Relaxed structures: P42/mnm Ti2N(110) on P21/c La2SiO5(010)

6 cells of Ti2N(110) on 2 of La2SiO5(010), with [1-10] along [001]; the film is strained by +2.3% and −4.7% in the plane and +1.0% along its normal. The learned potential PET-MAD placed the film on the substrate, for up to three pairs of terminations. DFT then relaxed up to 6 Å on each side of the interface, with the rest of the substrate held and the rest of the film rigid, and the same atoms of each slab alone.

The interface (40 La, 48 N, 100 O, 20 Si and 96 Ti atoms), relaxed in r2SCAN+rVV10:
304
Lattice="7.0117 0 0 1.0877 17.5877 0 0 0 46.08" pbc="T T F"
O 6.731 3.738 6.71
O 3.769 12.532 6.71
O 6.83 1.078 7.497
O 1.026 7.808 7.507
O 3.867 9.871 7.497
O 5.076 16.602 7.507
La 5.91 8.633 7.554
La 2.948 17.427 7.554
La 0.918 5.48 7.758
La 4.968 14.274 7.758
Si 6.632 2.646 7.865
O 5.764 6.298 7.942
Si 3.67 11.44 7.865
O 2.802 15.091 7.942
O 3.266 5.423 8.295
O 7.315 14.217 8.295
O 5.292 2.623 8.864
O 0.806 3.132 8.922
O 2.33 11.416 8.864
O 4.856 11.926 8.922
Si 4.555 6.111 9.012
Si 1.593 14.904 9.012
La 5.159 0.142 9.19
La 2.197 8.936 9.19
O 2.796 0.94 9.311
O 6.845 9.734 9.311
O 4.349 7.703 9.425
O 1.387 16.497 9.425
La 3.096 3.392 9.704
La 7.146 12.186 9.704
O 4.907 5.214 10.312
O 1.329 5.254 10.348
O 1.945 14.008 10.312
O 5.379 14.048 10.348
La 6.537 3.397 11.07
La 3.575 12.191 11.07
O 6.346 0.999 11.231
O 0.948 7.767 11.207
O 3.384 9.793 11.231
O 4.997 16.561 11.207
La 1.575 0.075 11.255
La 5.625 8.869 11.255
Si 1.122 6.204 11.628
Si 5.171 14.997 11.628
O 1.717 2.571 11.682
O 5.767 11.365 11.682
O 4.192 3.191 11.947
O 1.23 11.985 11.947
O 6.881 5.59 12.487
O 3.919 14.383 12.487
O 2.348 6.218 12.736
O 6.398 15.012 12.736
Si 2.915 2.626 12.791
Si 6.964 11.42 12.791
La 2.444 8.693 13.141
La 6.494 17.486 13.141
O 3.111 1.05 13.199
O 4.709 7.8 13.154
O 7.161 9.844 13.199
O 1.747 16.594 13.154
La 4.545 5.372 13.36
La 1.583 14.166 13.36
O 2.676 3.582 14.062
O 6.182 3.582 14.101
O 3.22 12.375 14.101
O 6.726 12.375 14.062
La 1.04 5.372 14.802
La 5.089 14.166 14.802
O 6.617 1.05 14.963
O 1.203 7.8 15.008
La 5.95 8.693 15.022
O 3.655 9.844 14.963
O 5.253 16.594 15.008
La 2.988 17.486 15.022
Si 6.421 2.626 15.372
O 5.854 6.218 15.426
Si 3.459 11.42 15.372
O 2.892 15.012 15.426
O 3.375 5.59 15.676
O 7.425 14.383 15.676
O 0.674 3.204 16.237
O 4.724 11.998 16.237
O 5.208 2.575 16.487
Si 4.641 6.167 16.541
O 2.246 11.369 16.487
Si 1.679 14.961 16.541
La 5.111 0.101 16.892
O 2.846 0.994 16.905
La 2.149 8.895 16.892
O 6.896 9.788 16.905
O 4.444 7.744 16.95
O 1.482 16.538 16.95
La 3.01 3.422 17.111
La 7.06 12.216 17.111
O 4.879 5.212 17.812
O 1.917 14.006 17.812
O 1.373 5.212 17.852
O 5.423 14.006 17.852
La 6.516 3.422 18.553
La 3.554 12.216 18.553
O 0.938 7.744 18.714
O 4.988 16.538 18.714
La 1.605 0.101 18.772
O 6.352 0.994 18.759
La 5.655 8.895 18.772
O 3.39 9.788 18.759
Si 1.135 6.167 19.123
Si 5.185 14.961 19.123
O 1.702 2.575 19.177
O 5.751 11.369 19.177
O 4.18 3.204 19.427
O 1.218 11.998 19.427
O 3.877 14.447 19.947
O 6.893 5.58 19.988
O 2.354 6.244 20.223
O 6.389 15.002 20.216
Si 2.914 2.615 20.296
Si 6.975 11.379 20.28
O 1.701 16.574 20.636
La 6.485 17.525 20.623
O 3.086 1.043 20.72
O 4.791 7.79 20.725
La 2.533 8.708 20.748
La 4.54 5.37 20.842
O 7.176 9.831 20.755
La 1.542 14.18 20.768
O 3.408 12.261 21.34
O 6.749 12.36 21.54
O 6.187 3.544 21.559
O 2.677 3.586 21.553
La 1.041 5.316 22.213
La 4.981 14.172 22.156
O 5.186 16.559 22.441
O 6.714 1.071 22.509
O 4.041 9.849 22.535
O 1.296 7.874 22.645
La 2.941 17.413 22.613
La 6.105 8.545 22.709
Si 3.583 11.426 22.72
Si 6.379 2.665 22.905
O 3.273 5.825 22.99
O 5.837 6.122 22.987
O 7.226 14.501 23.007
O 2.747 14.921 22.964
O 2.165 11.213 23.463
O 4.688 12.219 23.635
O 0.611 3.353 23.735
O 5.061 2.443 23.824
Si 4.525 6.07 23.983
La 7.06 11.949 24.011
Si 1.466 14.847 23.982
La 5.111 0.097 24.214
O 2.944 0.83 24.299
La 2.81 3.087 24.642
La 2.474 9.011 24.582
O 4.534 7.55 24.701
O 1.304 16.305 24.696
O 7.307 9.775 24.786
O 4.452 4.872 25.039
O 1.467 13.622 25.034
N 6.341 11.941 26.738
N 5.629 0.215 26.793
Ti 4.643 7.534 26.843
N 2.682 10.435 26.844
N 6.517 14.886 26.841
Ti 1.143 16.303 26.789
N 5.883 3.14 26.931
N 6.085 6.089 26.886
N 2.529 7.549 26.895
Ti 7.618 10.376 26.872
Ti 0.958 13.409 26.911
N 2.261 1.707 27.01
N 2.388 4.592 26.988
Ti 4.545 4.651 26.971
N 6.069 8.97 26.973
Ti 0.189 1.643 27.055
Ti 0.337 4.577 27.073
Ti 0.467 7.518 27.09
Ti 4.808 10.495 27.099
Ti 5.076 13.445 27.071
N 3.204 16.31 27.071
Ti 4.364 1.725 27.189
N 3.084 13.367 27.225
Ti 5.236 16.364 27.169
Ti 2.108 0.222 28.343
Ti 2.365 3.158 28.344
Ti 2.549 6.09 28.291
Ti 2.653 9 28.292
Ti 2.772 11.837 28.321
Ti 2.971 14.888 28.389
Ti 5.749 0.206 29.003
Ti 6.004 6.065 29.037
Ti 6.186 9.002 29.044
Ti 6.446 11.94 28.98
Ti 6.66 14.86 29.019
Ti 5.878 3.138 29.055
Ti 3.699 1.647 30.439
Ti 1.018 4.631 30.449
N 2.526 6.067 30.433
Ti 4.03 7.513 30.445
Ti 1.191 7.551 30.427
N 2.701 8.999 30.425
Ti 4.216 10.44 30.4
N 6.309 10.476 30.449
N 2.899 11.934 30.438
Ti 4.615 16.305 30.429
N 2.187 0.205 30.456
Ti 0.847 1.698 30.47
N 5.784 1.663 30.469
N 2.361 3.138 30.453
Ti 3.866 4.584 30.457
N 5.945 4.61 30.471
N 6.111 7.534 30.465
Ti 1.373 10.483 30.466
Ti 1.557 13.41 30.504
Ti 4.43 13.368 30.452
N 6.505 13.394 30.451
N 3.091 14.855 30.466
N 6.699 16.328 30.457
Ti 1.753 16.351 30.512
Ti 5.679 0.206 31.884
Ti 5.86 3.137 31.884
Ti 6.041 6.069 31.884
Ti 6.223 9 31.884
Ti 6.404 11.931 31.884
Ti 6.585 14.863 31.884
Ti 2.174 0.206 32.534
Ti 2.355 3.138 32.534
Ti 2.536 6.069 32.534
Ti 2.718 9 32.534
Ti 2.899 11.931 32.534
Ti 3.08 14.863 32.534
N 5.678 0.208 33.971
Ti 0.183 1.658 33.971
N 2.261 1.674 33.969
Ti 4.341 1.689 33.971
N 5.859 3.139 33.971
Ti 0.364 4.59 33.971
N 2.442 4.605 33.969
Ti 4.522 4.62 33.971
N 6.04 6.07 33.971
Ti 0.546 7.521 33.971
N 2.624 7.537 33.969
Ti 4.703 7.551 33.971
N 6.221 9.002 33.971
Ti 0.727 10.452 33.971
N 2.805 10.468 33.969
Ti 4.885 10.482 33.971
N 6.403 11.933 33.971
Ti 0.908 13.383 33.971
N 2.986 13.399 33.969
Ti 5.066 13.414 33.971
N 6.584 14.864 33.971
Ti 1.09 16.315 33.971
N 3.168 16.33 33.969
Ti 5.247 16.345 33.971
Ti 2.173 0.207 35.372
Ti 2.355 3.138 35.372
Ti 2.536 6.07 35.372
Ti 2.717 9.001 35.372
Ti 2.899 11.932 35.372
Ti 3.08 14.863 35.372
Ti 5.68 0.207 36.057
Ti 5.861 3.138 36.057
Ti 6.042 6.069 36.057
Ti 6.224 9 36.057
Ti 6.405 11.932 36.057
Ti 6.586 14.863 36.057
N 2.173 0.206 37.409
Ti 3.691 1.645 37.431
Ti 0.837 1.697 37.431
N 2.355 3.137 37.409
Ti 1.018 4.628 37.431
Ti 3.872 4.577 37.431
N 2.536 6.069 37.409
Ti 4.054 7.508 37.431
Ti 1.199 7.559 37.431
N 2.717 9 37.409
Ti 4.235 10.439 37.431
Ti 1.38 10.491 37.431
N 2.899 11.931 37.409
Ti 1.562 13.422 37.431
Ti 4.416 13.37 37.431
N 3.08 14.863 37.409
Ti 4.598 16.302 37.431
Ti 1.743 16.353 37.431
N 5.77 1.672 37.548
N 5.951 4.604 37.548
N 6.133 7.535 37.548
N 6.314 10.466 37.548
N 6.495 13.398 37.548
N 6.676 16.329 37.548
Ti 5.68 0.206 38.896
Ti 5.861 3.138 38.896
Ti 6.042 6.069 38.896
Ti 6.223 9 38.896
Ti 6.405 11.931 38.896
Ti 6.586 14.863 38.896
Ti 2.164 0.203 39.418
Ti 2.346 3.134 39.418
Ti 2.527 6.065 39.418
Ti 2.708 8.997 39.418
Ti 2.889 11.928 39.418
Ti 3.071 14.859 39.418

The strained slab of P42/mnm Ti2N(110) alone (48 N and 96 Ti atoms), relaxed in r2SCAN+rVV10:
144
Lattice="7.0117 0 0 1.0877 17.5877 0 0 0 25.6" pbc="T T F"
N 5.726 0.206 6.475
N 5.907 3.137 6.475
N 6.088 6.068 6.475
N 6.269 9 6.475
N 6.451 11.931 6.475
N 6.632 14.862 6.475
Ti 0.234 1.639 6.706
N 2.309 1.671 6.694
Ti 4.384 1.704 6.704
Ti 0.416 4.571 6.706
N 2.49 4.602 6.694
Ti 4.565 4.635 6.704
Ti 0.597 7.502 6.706
N 2.672 7.534 6.694
Ti 4.746 7.566 6.704
Ti 0.778 10.433 6.706
N 2.853 10.465 6.694
Ti 4.928 10.497 6.704
Ti 0.96 13.364 6.706
N 3.034 13.396 6.694
Ti 5.109 13.429 6.704
Ti 1.141 16.296 6.706
N 3.215 16.328 6.695
Ti 5.29 16.36 6.704
Ti 2.22 0.206 8.013
Ti 2.402 3.137 8.013
Ti 2.583 6.069 8.013
Ti 2.764 9 8.013
Ti 2.945 11.931 8.013
Ti 3.126 14.862 8.013
Ti 5.722 0.206 8.669
Ti 5.904 3.137 8.669
Ti 6.085 6.068 8.669
Ti 6.266 9 8.669
Ti 6.447 11.931 8.669
Ti 6.629 14.862 8.669
N 2.217 0.206 10.121
Ti 3.739 1.649 10.119
Ti 0.876 1.693 10.118
N 5.813 1.671 10.118
N 2.398 3.137 10.121
Ti 1.058 4.625 10.118
Ti 3.92 4.58 10.119
N 5.995 4.602 10.118
N 2.579 6.068 10.121
Ti 4.102 7.512 10.119
N 6.176 7.534 10.118
Ti 1.239 7.556 10.118
N 2.761 8.999 10.121
Ti 4.283 10.443 10.119
Ti 1.42 10.487 10.118
N 6.357 10.465 10.118
N 2.942 11.931 10.121
Ti 1.601 13.419 10.118
Ti 4.464 13.374 10.119
N 6.538 13.396 10.118
N 3.123 14.862 10.121
Ti 1.783 16.35 10.118
Ti 4.645 16.305 10.119
N 6.72 16.328 10.118
Ti 5.722 0.205 11.547
Ti 5.904 3.137 11.547
Ti 6.085 6.068 11.547
Ti 6.266 8.999 11.547
Ti 6.447 11.931 11.547
Ti 6.629 14.862 11.547
Ti 2.217 0.205 12.197
Ti 2.398 3.137 12.197
Ti 2.58 6.068 12.197
Ti 2.761 8.999 12.197
Ti 2.942 11.931 12.197
Ti 3.124 14.862 12.197
N 5.721 0.207 13.633
Ti 0.227 1.658 13.633
N 2.305 1.673 13.631
Ti 4.384 1.688 13.634
N 5.902 3.138 13.633
Ti 0.408 4.589 13.633
N 2.486 4.605 13.631
Ti 4.566 4.619 13.634
N 6.084 6.07 13.633
Ti 0.589 7.52 13.633
N 2.667 7.536 13.631
Ti 4.747 7.55 13.634
N 6.265 9.001 13.633
Ti 0.77 10.451 13.633
N 2.849 10.467 13.631
Ti 4.928 10.482 13.634
N 6.446 11.932 13.633
Ti 0.952 13.383 13.633
N 3.03 13.398 13.631
Ti 5.109 13.413 13.634
N 6.628 14.864 13.633
Ti 1.133 16.314 13.633
N 3.211 16.33 13.631
Ti 5.291 16.344 13.634
Ti 2.217 0.206 15.035
Ti 2.398 3.138 15.035
Ti 2.579 6.069 15.035
Ti 2.761 9 15.035
Ti 2.942 11.931 15.035
Ti 3.123 14.863 15.035
Ti 5.723 0.206 15.72
Ti 5.905 3.137 15.72
Ti 6.086 6.069 15.72
Ti 6.267 9 15.72
Ti 6.448 11.931 15.72
Ti 6.63 14.862 15.72
N 2.217 0.205 17.072
Ti 3.735 1.644 17.093
Ti 0.88 1.696 17.093
N 2.398 3.137 17.072
Ti 1.061 4.627 17.093
Ti 3.916 4.576 17.093
N 2.58 6.068 17.072
Ti 4.097 7.507 17.093
Ti 1.242 7.559 17.093
N 2.761 8.999 17.072
Ti 4.279 10.438 17.093
Ti 1.424 10.49 17.093
N 2.942 11.931 17.072
Ti 1.605 13.421 17.093
Ti 4.46 13.37 17.093
N 3.123 14.862 17.072
Ti 4.641 16.301 17.093
Ti 1.786 16.353 17.093
N 5.814 1.672 17.21
N 5.995 4.603 17.21
N 6.176 7.534 17.21
N 6.357 10.466 17.21
N 6.539 13.397 17.21
N 6.72 16.328 17.21
Ti 5.723 0.206 18.558
Ti 5.904 3.137 18.558
Ti 6.085 6.068 18.558
Ti 6.267 8.999 18.558
Ti 6.448 11.931 18.558
Ti 6.629 14.862 18.558
Ti 2.208 0.202 19.08
Ti 2.389 3.134 19.08
Ti 2.57 6.065 19.08
Ti 2.752 8.996 19.08
Ti 2.933 11.927 19.08
Ti 3.114 14.859 19.08
